Relaxed structures from a DFT study of these cases:
- N on O's site with added H near the interface of amorphous Al2O3 on bixbyite In2O3(001)
- N on O's site near the interface of amorphous Al2O3 on bixbyite In2O3(001)

They can include metastable forms and reference structures, such as a clean host or a free molecule. Learned potentials proposed many of the starting structures, and made any amorphous part.

A periodic cell (Al44In48NO137, charge -1), relaxed in HSE06:
230
Lattice="10.1571 0 0 0 10.1571 0 0 0 26.5713" pbc="T T T"
O 9.567 3.178 0
O 6.492 3.961 0.193
O 1.937 4.477 0.178
O 3.864 9.433 0.348
In 2.656 7.73 0.931
In 0.101 4.921 1.044
In 0.208 9.803 1.092
In 7.872 2.656 1.155
In 2.715 2.797 1.205
In 5.327 5.398 1.224
In 7.608 7.719 1.154
In 5.268 0.534 1.264
O 9.306 1.212 2.111
O 1.189 6.404 2.123
O 6.311 9.066 2.129
O 4.188 4.017 2.235
O 3.997 6.762 2.3
O 1.714 9.131 2.412
O 3.65 1.326 2.54
O 8.755 4.12 2.482
O 6.774 6.307 2.512
O 9.071 8.634 2.474
O 6.487 1.697 2.639
O 1.371 3.618 2.649
In 7.822 0.102 3.339
In 2.649 5.224 3.311
In 0.486 7.732 3.65
In 9.985 2.667 3.684
In 5.513 7.736 3.66
In 4.908 2.665 3.766
In 2.661 0.141 3.988
In 7.791 5.21 4.055
O 4.003 8.709 4.734
O 1.353 1.696 4.822
O 6.441 3.67 4.822
O 9.104 6.793 4.796
O 6.784 9.17 4.846
O 8.748 1.267 4.863
O 3.658 4.128 4.904
O 1.732 6.347 4.863
O 6.32 6.426 5.224
O 1.252 9.103 5.196
O 4.097 1.323 5.268
O 9.208 4.025 5.254
In 0.16 0.493 6.224
In 2.69 2.702 6.232
In 7.779 2.692 6.234
In 5.221 4.895 6.245
In 0.157 5.577 6.227
In 2.674 7.772 6.214
In 7.755 7.772 6.213
In 5.232 9.961 6.207
O 6.343 1.36 7.173
O 1.276 4.047 7.204
O 4.1 6.439 7.196
O 9.177 9.121 7.156
O 8.733 6.362 7.545
O 3.648 9.208 7.511
O 1.723 1.284 7.559
O 9.125 1.73 7.631
O 6.805 4.129 7.555
O 1.334 6.802 7.618
O 6.413 8.752 7.613
O 4.032 3.672 7.668
In 7.761 0.17 8.407
In 2.686 5.258 8.45
In 0.505 2.709 8.766
In 5.581 2.717 8.783
In 4.859 7.807 8.755
In 9.958 7.797 8.757
In 2.679 0.172 9.093
In 7.775 5.261 9.101
O 6.415 6.837 9.829
O 1.352 8.771 9.787
O 6.802 1.307 9.928
O 4.019 1.754 9.919
O 9.124 3.681 9.866
O 8.739 9.229 9.923
O 1.717 4.14 9.98
O 3.631 6.418 9.971
O 1.258 1.393 10.32
O 6.375 4.085 10.304
O 9.196 6.446 10.314
O 4.116 9.182 10.27
In 5.191 0.558 11.317
In 2.683 2.692 11.347
In 7.806 2.732 11.282
In 0.153 4.891 11.31
In 5.253 5.634 11.292
In 7.716 7.816 11.267
In 2.688 7.88 11.33
In 0.162 10.005 11.329
O 4.135 4.067 12.174
O 6.254 9.16 12.226
O 9.182 1.401 12.374
O 1.235 6.375 12.356
O 6.438 1.839 12.613
O 6.821 6.38 12.6
O 9.008 8.79 12.627
N 1.655 9.193 12.635
O 8.781 4.136 12.653
O 4.058 6.878 12.696
O 3.669 1.365 12.836
O 1.388 3.629 12.778
In 7.672 0.156 13.41
In 2.744 5.293 13.407
In 0.407 7.824 13.74
In 4.951 2.786 13.827
In 10.015 2.727 13.932
In 5.517 7.786 13.926
In 2.552 0.052 14.199
In 7.924 5.352 14.153
O 3.95 4.36 14.845
O 8.971 7.018 14.874
O 6.988 8.989 14.866
O 4.174 9.127 15.008
O 1.106 1.423 15.122
O 6.759 3.611 15.062
O 8.707 1.147 15.198
O 5.825 1.312 15.182
O 6.176 6.205 15.261
O 2.158 6.286 15.281
O 9.393 4.179 15.365
O 1.124 8.897 15.508
Al 7.289 2.041 15.777
Al 8.003 8.091 15.919
Al 0.022 0.175 16.111
Al 4.773 0.245 16.066
Al 5.993 4.754 16.196
Al 3.107 5.001 16.309
O 3.393 1.275 16.369
O 1.667 3.916 16.465
Al 1.695 7.38 16.641
Al 0.109 4.804 16.747
Al 1.923 2.123 16.763
O 9.122 9.078 16.923
O 4.654 4.122 17.172
O 0.175 6.528 17.248
O 7.043 7.656 17.345
O 7.449 4.901 17.366
O 5.649 10.012 17.522
O 0.629 1.102 17.558
O 7.349 2.11 17.552
O 3.04 6.258 17.622
O 1.429 8.553 18.035
Al 9.834 8.126 18.332
Al 8.014 3.536 18.399
O 9.789 3.986 18.368
Al 7.449 6.329 18.374
O 2.419 2.814 18.548
Al 5.87 8.46 18.458
Al 4.142 3.226 18.588
Al 6.541 0.887 18.706
O 4.198 8.231 18.955
O 5.942 6.5 19.236
Al 0.735 0.7 19.286
Al 3.812 6.418 19.3
Al 2.584 8.746 19.317
O 5.012 1.838 19.399
O 8.761 6.965 19.421
Al 1.083 3.584 19.466
O 6.829 9.439 19.565
O 9.724 9.515 19.63
O 6.92 3.923 19.71
O 4.208 4.577 19.718
O 2.428 0.27 19.799
O 7.703 1.455 20.053
O 0.262 2.171 20.202
O 2.228 7.252 20.159
O 1.808 4.714 20.617
Al 5.902 5.28 20.603
Al 8.217 9.861 20.657
Al 3.932 1.008 20.779
Al 6.483 2.571 20.915
O 4.388 6.341 21.207
Al 8.504 6.821 21.228
O 3.089 2.424 21.537
Al 3.617 4.213 21.48
Al 1.581 6.29 21.474
Al 9.283 2.275 21.619
O 5.542 1.217 21.745
O 7.263 5.713 21.687
O 5.436 3.931 21.788
O 7.848 8.4 21.791
O 3.737 9.486 21.786
O 10.009 6.174 21.945
O 9.146 0.54 22.042
O 7.766 2.978 22.099
Al 4 7.721 22.219
O 0.19 3.39 22.559
O 2.367 7.302 22.775
O 1.471 0.931 22.945
Al 1.871 2.804 22.897
O 2.758 4.478 23.037
Al 6.907 4.231 23.084
Al 2.928 10.148 23.2
Al 6.917 8.317 23.349
Al 10.148 0.054 23.41
Al 9.95 4.981 23.356
Al 5.711 1.191 23.489
O 5.21 7.753 23.523
O 0.113 8.546 23.944
O 6.882 10.031 23.999
O 4.092 0.91 24.133
O 8.42 4.715 24.12
O 6.153 2.731 24.179
O 6.113 5.398 24.159
O 7.947 7.412 24.426
O 0.884 5.834 24.494
Al 1.755 7.641 24.501
O 2.507 9.299 24.629
O 1.672 3.002 24.668
O 9.476 1.016 24.797
Al 4.839 6.345 24.92
Al 2.395 4.758 25.018
Al 7.497 5.836 25.224
Al 7.91 0.333 25.398
O 3.147 6.789 25.386
Al 9.453 7.782 25.399
O 4.186 4.589 25.499
Al 0.453 2.187 25.619
Al 5.303 3.223 25.639
Al 3.211 0.427 25.755
O 6.055 6.716 26.29
O 0.885 8.043 26.309
O 8.614 9.137 26.329
O 4.216 1.958 26.444
O 6.926 1.152 26.536
O 8.8 6.336 26.514
O 1.572 1.096 26.565

A periodic cell (Al44In48NO137, charge +4, net moment 1 μB), relaxed in HSE06:
230
Lattice="10.1571 0 0 0 10.1571 0 0 0 26.5713" pbc="T T T"
O 6.711 4.106 0.082
O 2.131 4.536 0.149
O 3.901 9.347 0.332
In 0.213 4.944 0.986
In 2.641 7.74 0.992
In 0.228 9.806 1.063
In 7.979 2.712 1.162
In 2.779 2.784 1.163
In 5.34 5.407 1.174
In 7.649 7.723 1.165
In 5.271 0.495 1.289
O 9.339 1.23 2.076
O 1.23 6.408 2.124
O 6.352 9.079 2.125
O 4.274 3.994 2.188
O 4.017 6.753 2.306
O 1.725 9.146 2.412
O 3.685 1.316 2.537
O 8.844 4.153 2.471
O 6.785 6.306 2.488
O 9.105 8.652 2.463
O 6.539 1.714 2.58
O 1.441 3.621 2.594
In 7.862 0.122 3.312
In 2.698 5.222 3.287
In 10.043 2.696 3.646
In 0.51 7.747 3.633
In 5.539 7.734 3.635
In 4.959 2.663 3.726
In 2.687 0.154 3.966
In 7.832 5.225 4.006
O 4.043 8.727 4.73
O 8.791 1.282 4.835
O 1.388 1.718 4.81
O 6.477 3.682 4.788
O 9.137 6.811 4.779
O 6.823 9.193 4.831
O 3.696 4.137 4.874
O 1.764 6.355 4.864
O 9.243 4.043 5.233
O 6.362 6.442 5.205
O 1.287 9.12 5.187
O 4.13 1.34 5.255
In 0.193 0.511 6.17
In 2.725 2.708 6.181
In 7.811 2.71 6.16
In 5.258 4.907 6.172
In 0.183 5.603 6.176
In 2.704 7.8 6.167
In 7.793 7.786 6.156
In 5.261 9.972 6.152
O 6.367 1.376 7.144
O 1.303 4.076 7.161
O 4.138 6.452 7.151
O 9.234 9.135 7.15
O 6.826 4.141 7.525
O 8.778 6.386 7.535
O 3.676 9.213 7.536
O 1.74 1.31 7.576
O 9.142 1.751 7.59
O 4.047 3.675 7.646
O 6.455 8.767 7.583
O 1.384 6.872 7.652
In 7.797 0.186 8.29
In 2.72 5.274 8.324
In 5.618 2.739 8.691
In 0.484 2.76 8.673
In 4.931 7.785 8.663
In 9.981 7.809 8.716
In 7.79 5.271 9.032
In 2.717 0.199 9.065
O 6.455 6.843 9.827
O 6.894 1.337 9.868
O 4.071 1.757 9.943
O 9.13 3.705 9.862
O 1.693 4.252 9.908
O 3.709 6.336 9.918
O 8.726 9.243 9.877
O 1.35 8.828 10.021
O 1.262 1.454 10.316
O 6.37 4.087 10.287
O 9.22 6.477 10.302
O 4.134 9.139 10.27
In 5.4 0.476 11.09
In 2.683 2.885 11.134
In 5.291 5.626 11.25
In 2.751 7.733 11.152
In 7.789 7.789 11.248
In 0.013 10.131 11.153
In 7.774 2.778 11.262
In 0.135 4.945 11.26
O 4.135 4.025 12.22
O 6.393 9.157 12.182
O 1.264 6.576 12.316
O 9.146 1.425 12.374
O 3.303 0.945 12.519
N 2.461 0.042 12.641
O 6.307 1.816 12.572
O 8.758 4.173 12.637
O 6.789 6.404 12.616
O 9.271 8.791 12.576
O 1.387 3.746 12.691
O 4.013 6.909 12.67
In 7.742 0.123 13.401
In 2.683 5.38 13.455
In 5.05 2.961 13.836
In 10.024 2.823 13.895
In 0.263 7.569 13.929
In 5.504 7.758 13.93
In 7.825 5.318 14.162
O 3.745 4.302 14.848
O 8.752 6.989 14.944
O 6.914 9.031 14.864
In 2.343 10.094 14.893
O 4.132 9.101 15.036
O 6.705 3.633 15.085
O 1.857 6.635 15.113
O 0.556 9.249 15.085
O 8.546 1.188 15.184
O 5.631 1.403 15.189
O 0.996 1.612 15.215
O 9.339 4.2 15.332
O 6.006 6.125 15.255
Al 7.147 2.041 15.802
Al 7.896 8.139 15.979
Al 4.766 0.211 16.106
Al 9.876 0.325 16.136
Al 6.058 4.769 16.333
O 3.228 1.097 16.443
O 1.581 3.941 16.483
Al 3.186 4.681 16.463
Al 10.113 4.71 16.813
Al 1.701 7.017 16.843
Al 1.794 2.135 16.857
O 9.018 9.096 16.977
O 4.696 3.952 17.179
O 0.098 6.418 17.306
O 6.972 7.573 17.343
O 7.501 4.852 17.417
O 7.266 2.089 17.546
O 5.671 9.963 17.507
O 0.504 1.098 17.601
O 3.048 6.071 17.564
O 1.433 8.485 17.824
Al 9.799 8.134 18.335
O 9.752 3.886 18.416
Al 7.456 6.295 18.423
O 2.402 2.833 18.526
Al 7.985 3.418 18.509
Al 5.849 8.401 18.49
Al 6.506 0.845 18.728
Al 4.152 3.164 18.684
O 4.141 8.16 18.846
O 5.924 6.475 19.243
Al 2.537 8.727 19.199
Al 0.69 0.704 19.346
Al 3.792 6.389 19.345
O 4.961 1.745 19.381
O 8.747 6.97 19.436
Al 1.072 3.57 19.533
O 6.806 9.411 19.582
O 9.739 9.479 19.63
O 2.389 0.23 19.726
O 6.841 3.916 19.72
O 4.183 4.563 19.728
O 7.694 1.476 19.986
O 2.145 7.216 20.022
O 0.269 2.164 20.269
O 1.808 4.712 20.648
Al 5.876 5.283 20.641
Al 8.214 9.855 20.666
Al 3.923 0.963 20.793
Al 6.498 2.566 20.948
O 4.355 6.372 21.179
Al 8.478 6.811 21.255
Al 1.52 6.317 21.422
O 3.072 2.395 21.512
Al 3.602 4.178 21.512
O 5.559 1.196 21.724
Al 9.32 2.29 21.715
O 7.203 5.741 21.733
O 5.416 3.923 21.806
O 7.877 8.407 21.795
O 3.714 9.488 21.758
O 9.972 6.142 21.939
O 9.133 0.544 22.04
O 7.79 3.018 22.073
Al 3.977 7.738 22.204
O 0.215 3.39 22.637
O 2.325 7.31 22.696
Al 1.899 2.776 22.947
O 1.463 0.908 22.966
Al 6.851 4.207 23.118
O 2.822 4.424 23.079
Al 2.913 10.118 23.202
Al 10.132 0.032 23.418
Al 9.9 4.979 23.389
Al 6.99 8.331 23.356
Al 5.71 1.147 23.468
O 5.248 7.817 23.47
O 0.082 8.525 23.948
O 6.907 10.027 24.006
O 4.097 0.868 24.125
O 6.206 2.683 24.128
O 8.34 4.707 24.128
O 5.937 5.318 24.27
O 0.878 5.808 24.482
O 7.892 7.331 24.459
Al 1.736 7.576 24.472
O 2.556 9.204 24.608
O 1.751 2.976 24.708
O 9.491 1.031 24.792
Al 2.481 4.768 24.942
Al 4.942 6.656 24.856
O 3.212 6.617 25.195
Al 7.914 0.396 25.393
Al 7.447 5.703 25.363
Al 9.418 7.759 25.399
Al 0.511 2.158 25.607
O 4.323 4.324 25.578
Al 3.24 0.354 25.749
Al 5.589 2.963 25.746
O 6.038 6.793 26.303
O 0.911 7.988 26.286
O 8.598 9.174 26.321
O 6.882 1.368 26.413
O 1.617 1.044 26.545
O 4.286 1.861 26.475
O 8.814 6.329 26.54
O 9.682 3.203 26.564

A periodic cell (Al44HIn48NO137), relaxed in r2SCAN:
231
Lattice="10.1571 0 0 0 10.1571 0 0 0 26.5713" pbc="T T T"
O 6.496 4.035 0.116
O 1.958 4.52 0.252
O 3.878 9.471 0.339
In 2.674 7.765 0.939
In 7.876 2.694 1.11
In 0.084 4.962 1.066
In 7.599 7.752 1.135
In 0.211 9.829 1.056
In 5.288 0.571 1.241
In 2.704 2.792 1.222
In 5.339 5.431 1.242
O 9.314 1.238 2.083
O 1.198 6.434 2.13
O 6.307 9.093 2.125
O 4.201 4.029 2.221
O 4.003 6.788 2.323
O 1.718 9.163 2.401
O 3.659 1.335 2.536
O 8.742 4.131 2.472
O 6.79 6.331 2.513
O 9.073 8.655 2.46
O 6.505 1.738 2.617
O 1.37 3.63 2.671
In 7.825 0.117 3.313
In 2.656 5.239 3.306
In 0.48 7.755 3.64
In 9.978 2.665 3.672
In 5.518 7.75 3.657
In 4.915 2.671 3.754
In 2.666 0.143 3.978
In 7.79 5.214 4.048
O 4.003 8.712 4.743
O 1.349 1.689 4.821
O 6.445 3.665 4.82
O 9.108 6.796 4.787
O 6.791 9.18 4.84
O 8.745 1.258 4.86
O 3.656 4.127 4.898
O 1.729 6.344 4.871
O 9.206 4.017 5.249
O 6.319 6.425 5.224
O 1.252 9.097 5.2
O 4.102 1.321 5.265
In 0.157 0.481 6.215
In 2.688 2.685 6.212
In 7.78 2.68 6.225
In 5.226 4.881 6.231
In 0.16 5.568 6.209
In 2.674 7.762 6.206
In 7.758 7.766 6.191
In 5.233 9.953 6.195
O 6.341 1.346 7.176
O 1.265 4.023 7.19
O 4.102 6.42 7.178
O 9.183 9.104 7.16
O 8.728 6.338 7.533
O 3.649 9.188 7.524
O 1.725 1.262 7.577
O 9.122 1.709 7.635
O 6.802 4.107 7.555
O 1.341 6.794 7.641
O 6.421 8.735 7.606
O 4.032 3.634 7.66
In 7.755 0.151 8.399
In 2.685 5.204 8.406
In 4.886 7.771 8.727
In 9.935 7.763 8.736
In 0.509 2.673 8.762
In 5.579 2.686 8.779
In 2.703 0.152 9.094
In 7.776 5.228 9.087
O 6.43 6.814 9.831
O 1.315 8.751 9.845
O 6.793 1.26 9.944
O 4.026 1.714 9.934
O 9.121 3.634 9.863
O 3.663 6.326 9.921
O 8.73 9.2 9.927
O 1.724 4.091 9.969
O 6.38 4.048 10.304
O 9.199 6.413 10.312
O 4.103 9.117 10.284
O 1.272 1.327 10.363
In 2.652 7.72 11.167
In 5.189 0.507 11.34
In 7.792 2.686 11.28
In 0.137 4.84 11.293
In 5.276 5.601 11.286
In 7.75 7.783 11.276
In 0.148 9.964 11.296
In 2.692 2.668 11.352
O 4.152 4.039 12.165
O 6.304 9.123 12.231
O 1.231 6.363 12.296
O 9.211 1.353 12.375
O 6.44 1.797 12.645
O 8.744 4.105 12.643
O 6.823 6.372 12.606
O 9.149 8.763 12.628
O 4.036 6.871 12.657
O 1.361 3.614 12.756
N 1.865 9.039 12.791
O 3.647 1.34 12.859
H 2.697 8.551 13.162
In 7.706 0.121 13.425
In 2.729 5.268 13.366
In 0.447 7.723 13.842
In 9.973 2.743 13.93
In 4.946 2.769 13.852
In 5.509 7.764 13.929
In 7.885 5.333 14.156
In 2.544 0.197 14.366
O 3.815 4.283 14.815
O 8.925 7.016 14.881
O 6.982 8.979 14.887
O 4.15 9.065 15.008
O 1.031 1.476 15.146
O 6.722 3.587 15.086
O 8.67 1.135 15.209
O 5.775 1.27 15.225
O 6.107 6.163 15.246
O 2.1 6.333 15.234
O 9.351 4.204 15.342
O 1.089 8.945 15.538
Al 7.24 2.008 15.792
Al 7.997 8.097 15.965
Al 4.772 0.147 16.104
Al 10.121 0.192 16.144
O 3.323 1.18 16.294
Al 6.027 4.758 16.255
Al 3.051 4.975 16.282
O 1.605 3.913 16.448
Al 0.056 4.812 16.739
Al 1.664 7.374 16.672
Al 1.897 2.128 16.771
O 9.102 9.091 16.972
O 4.629 4.115 17.122
O 0.115 6.541 17.221
O 7.464 4.888 17.391
O 7.045 7.609 17.359
O 0.612 1.107 17.574
O 7.304 2.073 17.559
O 2.878 6.181 17.626
O 5.579 9.911 17.592
O 1.449 8.533 18.072
O 9.764 3.958 18.332
Al 8 3.486 18.416
Al 7.574 6.328 18.407
Al 9.855 8.145 18.387
O 2.448 2.794 18.49
Al 4.17 3.222 18.561
Al 5.853 8.315 18.581
Al 6.517 0.825 18.721
O 4.142 8.041 19.002
Al 0.745 0.709 19.303
O 5.011 1.833 19.384
Al 1.086 3.595 19.379
Al 3.419 6.275 19.383
O 6.18 6.597 19.392
Al 2.589 8.735 19.39
O 8.88 6.958 19.461
O 6.816 9.414 19.609
O 9.734 9.538 19.647
O 6.925 3.923 19.719
O 4.274 4.59 19.655
O 2.45 0.288 19.791
O 7.713 1.455 20.042
O 0.292 2.2 20.191
O 1.872 4.846 20.323
O 2.118 7.309 20.3
Al 5.936 5.323 20.602
Al 8.224 9.844 20.677
Al 3.933 1.03 20.778
Al 6.484 2.577 20.912
O 4.302 6.283 21.221
Al 8.561 6.792 21.265
Al 3.669 4.257 21.419
O 3.1 2.487 21.523
Al 9.262 2.28 21.582
Al 1.658 6.169 21.645
O 5.539 1.228 21.734
O 7.3 5.687 21.739
O 5.437 3.952 21.783
O 7.891 8.378 21.809
O 3.739 9.501 21.775
O 9.156 0.55 22.035
O 10.046 6.125 22.009
O 7.754 2.965 22.102
Al 3.991 7.73 22.205
O 0.151 3.396 22.527
O 2.518 4.685 22.744
Al 1.834 2.862 22.827
O 1.488 0.975 22.94
O 2.395 7.361 22.861
Al 6.927 4.245 23.083
Al 2.932 0.002 23.201
Al 0.004 0.081 23.403
Al 9.945 4.963 23.409
Al 6.941 8.297 23.352
Al 5.733 1.191 23.479
O 5.216 7.751 23.503
O 0.106 8.574 23.951
O 6.902 10.026 23.984
O 4.111 0.922 24.122
O 6.162 2.737 24.161
O 8.422 4.672 24.172
O 6.114 5.399 24.166
O 7.947 7.372 24.439
Al 1.752 7.712 24.539
O 1.678 3.136 24.609
O 0.847 5.878 24.566
O 2.49 9.36 24.657
O 9.498 1.056 24.788
Al 4.831 6.371 24.892
Al 2.336 4.868 25.129
O 4.12 4.597 25.336
Al 7.482 5.79 25.267
Al 7.93 0.354 25.376
O 3.134 6.819 25.439
Al 9.448 7.768 25.391
Al 0.477 2.251 25.576
Al 5.277 3.275 25.578
Al 3.234 0.476 25.748
O 6.023 6.743 26.288
O 0.877 8.074 26.321
O 8.611 9.146 26.305
O 4.229 2.01 26.43
O 1.599 1.17 26.532
O 6.946 1.178 26.514
O 8.791 6.338 26.542
O 9.594 3.227 26.551

A periodic cell (Al44HIn48NO137, charge +1, net moment 1 μB), relaxed in r2SCAN:
231
Lattice="10.1571 0 0 0 10.1571 0 0 0 26.5713" pbc="T T T"
O 6.51 4.061 0.102
O 1.971 4.535 0.262
O 3.892 9.487 0.338
In 2.69 7.783 0.934
In 0.223 9.841 1.047
In 7.889 2.715 1.099
In 0.094 4.986 1.058
In 7.607 7.773 1.13
In 5.303 0.59 1.234
In 2.717 2.806 1.22
In 5.354 5.452 1.246
O 9.33 1.258 2.074
O 1.212 6.454 2.126
O 6.322 9.118 2.128
O 4.216 4.05 2.217
O 4.019 6.812 2.329
O 1.736 9.186 2.396
O 3.682 1.359 2.532
O 8.758 4.152 2.465
O 6.804 6.356 2.514
O 9.087 8.675 2.457
O 6.523 1.762 2.612
O 1.392 3.652 2.672
In 7.845 0.141 3.302
In 2.671 5.266 3.293
In 0.502 7.784 3.628
In 4.939 2.698 3.742
In 9.996 2.69 3.652
In 5.536 7.779 3.652
In 2.689 0.173 3.964
In 7.817 5.247 4.035
O 4.032 8.751 4.746
O 8.769 1.286 4.848
O 1.377 1.727 4.809
O 6.465 3.704 4.809
O 9.132 6.83 4.787
O 6.82 9.212 4.846
O 3.681 4.166 4.895
O 1.758 6.38 4.865
O 9.234 4.054 5.24
O 6.346 6.464 5.225
O 1.281 9.132 5.191
O 4.126 1.359 5.265
In 0.197 0.523 6.186
In 2.712 2.731 6.197
In 7.806 2.718 6.191
In 5.245 4.924 6.207
In 0.186 5.609 6.193
In 2.7 7.805 6.19
In 7.785 7.796 6.185
In 5.261 9.991 6.184
O 6.373 1.385 7.162
O 1.296 4.075 7.187
O 4.131 6.461 7.18
O 9.237 9.136 7.152
O 6.832 4.157 7.535
O 8.768 6.39 7.545
O 3.687 9.224 7.532
O 1.759 1.312 7.566
O 9.161 1.759 7.599
O 1.371 6.841 7.623
O 6.457 8.777 7.62
O 4.044 3.689 7.669
In 7.841 0.177 8.331
In 2.708 5.285 8.4
In 0.521 2.738 8.727
In 5.617 2.756 8.723
In 4.908 7.795 8.716
In 9.993 7.811 8.739
In 2.711 0.186 9.076
In 7.803 5.271 9.068
O 6.949 1.363 9.846
O 6.454 6.841 9.833
O 1.376 8.789 9.837
O 9.146 3.689 9.865
O 8.758 9.242 9.947
O 4.105 1.736 9.96
O 1.734 4.192 9.959
O 3.659 6.413 9.959
O 1.296 1.415 10.326
O 6.392 4.084 10.296
O 9.238 6.456 10.317
O 4.154 9.174 10.291
In 5.491 0.463 11.037
In 2.699 2.766 11.257
In 7.809 2.76 11.291
In 0.152 4.904 11.295
In 5.272 5.626 11.264
In 2.71 7.846 11.291
In 7.799 7.771 11.284
In 0.158 10.034 11.303
O 4.162 4.03 12.171
O 6.355 9.125 12.196
O 9.155 1.384 12.391
O 1.226 6.471 12.374
H 3.701 0.593 12.606
O 6.351 1.773 12.563
O 8.757 4.141 12.646
O 6.815 6.375 12.612
N 1.804 9.349 12.613
O 1.361 3.672 12.718
O 4.045 6.853 12.677
O 9.168 8.747 12.682
O 3.391 1.415 13.008
In 7.697 0.111 13.438
In 2.732 5.285 13.383
In 4.956 2.788 13.845
In 10.009 2.747 13.918
In 0.334 7.616 13.903
In 5.498 7.726 13.945
In 7.824 5.287 14.169
In 2.414 10.13 14.521
O 3.74 4.202 14.809
O 8.827 6.954 14.934
O 6.944 8.957 14.884
O 4.141 9.022 15.013
O 6.682 3.558 15.089
O 8.599 1.093 15.226
O 5.716 1.255 15.198
O 0.964 1.423 15.167
O 6.028 6.1 15.244
O 2.067 6.294 15.249
O 9.306 4.148 15.334
O 0.955 8.873 15.481
Al 7.184 1.978 15.803
Al 7.933 8.076 15.992
Al 4.744 0.119 16.109
Al 10.009 0.196 16.162
O 3.25 1.074 16.32
Al 6.003 4.726 16.295
Al 3.016 4.884 16.296
O 1.55 3.85 16.433
Al 10.151 4.737 16.749
Al 1.631 7.228 16.742
Al 1.849 2.072 16.787
O 9.05 9.058 16.991
O 4.592 4.056 17.119
O 0.063 6.465 17.224
O 7.444 4.847 17.405
O 6.99 7.554 17.363
O 0.558 1.064 17.592
O 7.247 2.047 17.558
O 2.822 6.082 17.647
O 5.566 9.875 17.582
O 1.423 8.476 18.037
O 9.727 3.899 18.34
Al 7.966 3.43 18.446
Al 7.559 6.293 18.423
Al 9.823 8.133 18.408
O 2.413 2.767 18.485
Al 4.138 3.184 18.583
Al 5.819 8.272 18.598
Al 6.475 0.792 18.732
O 4.102 7.98 18.97
Al 0.72 0.697 19.331
O 4.97 1.785 19.375
Al 1.064 3.582 19.387
Al 3.333 6.205 19.417
O 6.174 6.577 19.415
Al 2.567 8.706 19.367
O 8.865 6.942 19.466
O 6.783 9.387 19.618
O 6.892 3.903 19.729
O 4.257 4.552 19.669
O 9.714 9.519 19.653
O 2.425 0.257 19.779
O 7.686 1.441 20.021
O 0.283 2.191 20.213
O 1.853 4.873 20.274
O 2.078 7.313 20.308
Al 5.922 5.31 20.619
Al 8.199 9.832 20.684
Al 3.921 1.004 20.785
Al 6.484 2.563 20.931
O 4.271 6.261 21.222
Al 8.551 6.781 21.278
Al 3.682 4.235 21.441
O 3.093 2.474 21.518
Al 9.273 2.274 21.618
O 5.534 1.219 21.736
O 7.295 5.671 21.745
Al 1.646 6.165 21.66
O 5.437 3.939 21.802
O 7.88 8.369 21.814
O 3.731 9.495 21.774
O 9.145 0.54 22.035
O 10.037 6.114 22.019
O 7.758 2.956 22.105
Al 3.983 7.72 22.206
O 0.153 3.393 22.546
O 2.496 4.678 22.714
Al 1.834 2.854 22.835
O 1.482 0.97 22.936
O 2.391 7.357 22.87
Al 6.933 4.24 23.095
Al 2.926 10.153 23.205
Al 0 0.073 23.405
Al 9.945 4.961 23.426
Al 6.936 8.294 23.362
Al 5.729 1.188 23.484
O 5.212 7.745 23.498
O 0.106 8.569 23.951
O 6.899 10.025 23.989
O 4.103 0.929 24.117
O 6.168 2.734 24.161
O 8.422 4.666 24.183
O 6.117 5.399 24.171
O 7.947 7.368 24.443
Al 1.753 7.714 24.549
O 1.691 3.139 24.614
O 0.854 5.874 24.572
O 2.489 9.363 24.665
O 9.502 1.061 24.785
Al 4.832 6.375 24.892
Al 2.338 4.873 25.143
O 4.119 4.603 25.317
Al 7.48 5.785 25.28
Al 7.932 0.364 25.374
O 3.138 6.827 25.449
Al 9.446 7.772 25.392
Al 0.484 2.255 25.575
Al 5.284 3.291 25.572
Al 3.239 0.487 25.748
O 6.023 6.756 26.288
O 0.878 8.079 26.323
O 8.614 9.156 26.301
O 4.239 2.025 26.426
O 1.607 1.179 26.532
O 6.957 1.195 26.513
O 9.609 3.243 26.547
O 8.795 6.346 26.547
